Relaxed structures: Fm-3m LaS(100) on I41md NbP(001)

5 cells of LaS(100) on 8 of NbP(001), with [031] along [1-10]; the film is strained by +1.7% and +1.7% in the plane and −0.5% along its normal. The learned potential PET-MAD placed the film on the substrate, for up to three pairs of terminations. DFT then relaxed up to 6 Å on each side of the interface, with the rest of the substrate held and the rest of the film rigid, and the same atoms of each slab alone.

The interface (20 La, 40 Nb, 40 P and 20 S atoms), relaxed in r2SCAN+rVV10:
120
Lattice="6.6686 6.6686 0 -6.6686 6.6686 0 0 0 38.4" pbc="T T F"
P -1.666 4.993 7.445
P 1.668 4.993 7.445
P -5.001 8.327 7.445
P -1.667 8.327 7.445
P 1.668 8.327 7.445
P 5.002 8.327 7.445
P -1.667 11.662 7.445
P 1.668 11.662 7.445
Nb 0.003 3.326 8.328
Nb -3.331 6.66 8.328
Nb 0.003 6.66 8.328
Nb 3.338 6.66 8.328
Nb -3.331 9.994 8.328
Nb 0.003 9.994 8.328
Nb 3.338 9.994 8.328
Nb 0.003 13.329 8.328
P 0.002 1.66 10.264
P -3.333 4.994 10.264
P 0.002 4.994 10.264
P 3.336 4.994 10.264
P -3.333 8.328 10.264
P 0.002 8.328 10.264
P 3.336 8.328 10.264
P 0.002 11.663 10.264
Nb -1.666 3.328 11.23
Nb 1.668 3.328 11.23
Nb -5 6.662 11.23
Nb -1.666 6.662 11.23
Nb 1.668 6.662 11.23
Nb 5.003 6.662 11.23
Nb -1.666 9.997 11.23
Nb 1.668 9.997 11.23
P 0 0 13.12
P -3.334 3.334 13.12
P 0 3.334 13.12
P 3.334 3.334 13.12
P -3.334 6.669 13.12
P 0 6.669 13.12
P 3.334 6.669 13.12
P 0 10.003 13.12
Nb -1.667 1.667 14.063
Nb 1.667 1.667 14.063
Nb -5.001 5.001 14.063
Nb -1.667 5.002 14.063
Nb 1.667 5.002 14.063
Nb 5.002 5.002 14.063
Nb -1.667 8.336 14.063
Nb 1.667 8.336 14.063
P 1.644 3.322 15.95
P -1.636 10.015 15.95
P -1.695 3.322 15.985
P -4.994 6.662 15.961
P -1.66 6.664 15.963
P 1.669 6.671 15.964
P 5.001 6.673 15.961
P 1.703 10.013 15.985
Nb -0.019 1.656 16.917
Nb -0.022 4.993 16.91
Nb 3.325 4.999 16.874
Nb -3.317 8.336 16.871
Nb 0.031 8.342 16.91
Nb 0.028 11.679 16.916
Nb -3.317 5.013 16.964
Nb 3.325 8.321 16.967
P 1.587 4.961 18.776
P 4.979 5.108 18.763
P -4.964 8.226 18.759
P -1.58 8.378 18.769
P -1.615 4.912 18.914
P -4.928 5.057 18.918
P 4.941 8.267 18.92
P 1.626 8.414 18.921
Nb -3.328 10.002 19.414
Nb 0.067 3.195 19.641
Nb -3.214 6.744 19.643
Nb -0.055 10.134 19.644
Nb 3.227 6.585 19.654
Nb -0.003 6.67 19.706
Nb -3.325 3.329 19.839
Nb -6.657 6.665 19.766
La -3.307 9.983 21.949
S 0.657 1.939 21.976
S 2.027 6.039 22
S -1.95 7.255 21.965
S -0.611 11.353 21.988
La -0.788 4.644 22.18
La -4.655 5.797 22.19
La 4.698 7.51 22.201
La 0.853 8.655 22.172
S -3.307 3.323 22.331
La 0.699 1.966 25.021
La 2.04 5.982 25.033
La -1.96 7.298 25.033
S -3.294 9.973 24.968
La -0.62 11.316 25.021
La -3.294 3.307 25.116
S -0.596 4.638 25.082
S -4.629 6.002 25.085
S 4.71 7.279 25.089
S 0.676 8.642 25.079
S 0.705 1.969 27.965
S -3.296 3.303 27.965
La -0.625 4.639 27.972
La -4.626 5.973 27.972
S 2.039 5.97 27.965
S -1.962 7.304 27.965
La 4.71 7.306 27.972
La 0.709 8.64 27.972
La -3.292 9.974 27.972
S -0.628 11.305 27.965
La 0.707 1.969 30.753
La -3.294 3.303 30.753
La 2.04 5.97 30.753
La -1.961 7.304 30.753
La -0.627 11.305 30.753
S -0.626 4.635 30.995
S -4.627 5.968 30.995
S 4.709 7.302 30.995
S 0.708 8.636 30.995
S -3.293 9.97 30.995

The strained slab of Fm-3m LaS(100) alone (20 La and 20 S atoms), relaxed in r2SCAN+rVV10:
40
Lattice="6.6686 6.6686 0 -6.6686 6.6686 0 0 0 22.4" pbc="T T F"
S 0.79 1.936 6.7
S -3.211 3.269 6.7
S 2.124 5.937 6.7
S -1.877 7.271 6.7
S -0.543 11.272 6.7
La -0.544 4.603 6.939
La -4.545 5.937 6.939
La 4.791 7.27 6.939
La 0.79 8.604 6.939
La -3.211 9.938 6.939
La 0.79 1.935 9.717
La -3.211 3.268 9.717
S -0.543 4.602 9.748
S -4.545 5.936 9.748
La 2.124 5.936 9.717
La -1.877 7.27 9.717
S 4.791 7.27 9.748
S 0.79 8.604 9.748
S -3.211 9.937 9.748
La -0.544 11.271 9.717
S 0.788 1.931 12.647
S -3.213 3.265 12.647
S 2.122 5.932 12.647
S -1.88 7.266 12.647
S -0.546 11.267 12.647
La -0.542 4.601 12.653
La -4.543 5.935 12.653
La 4.793 7.269 12.653
La 0.792 8.603 12.653
La -3.21 9.936 12.653
La 0.789 1.932 15.434
La -3.212 3.265 15.434
La 2.123 5.933 15.434
La -1.878 7.266 15.434
La -0.545 11.268 15.434
S -0.543 4.597 15.676
S -4.544 5.931 15.676
S 4.792 7.264 15.676
S 0.791 8.598 15.676
S -3.211 9.932 15.676
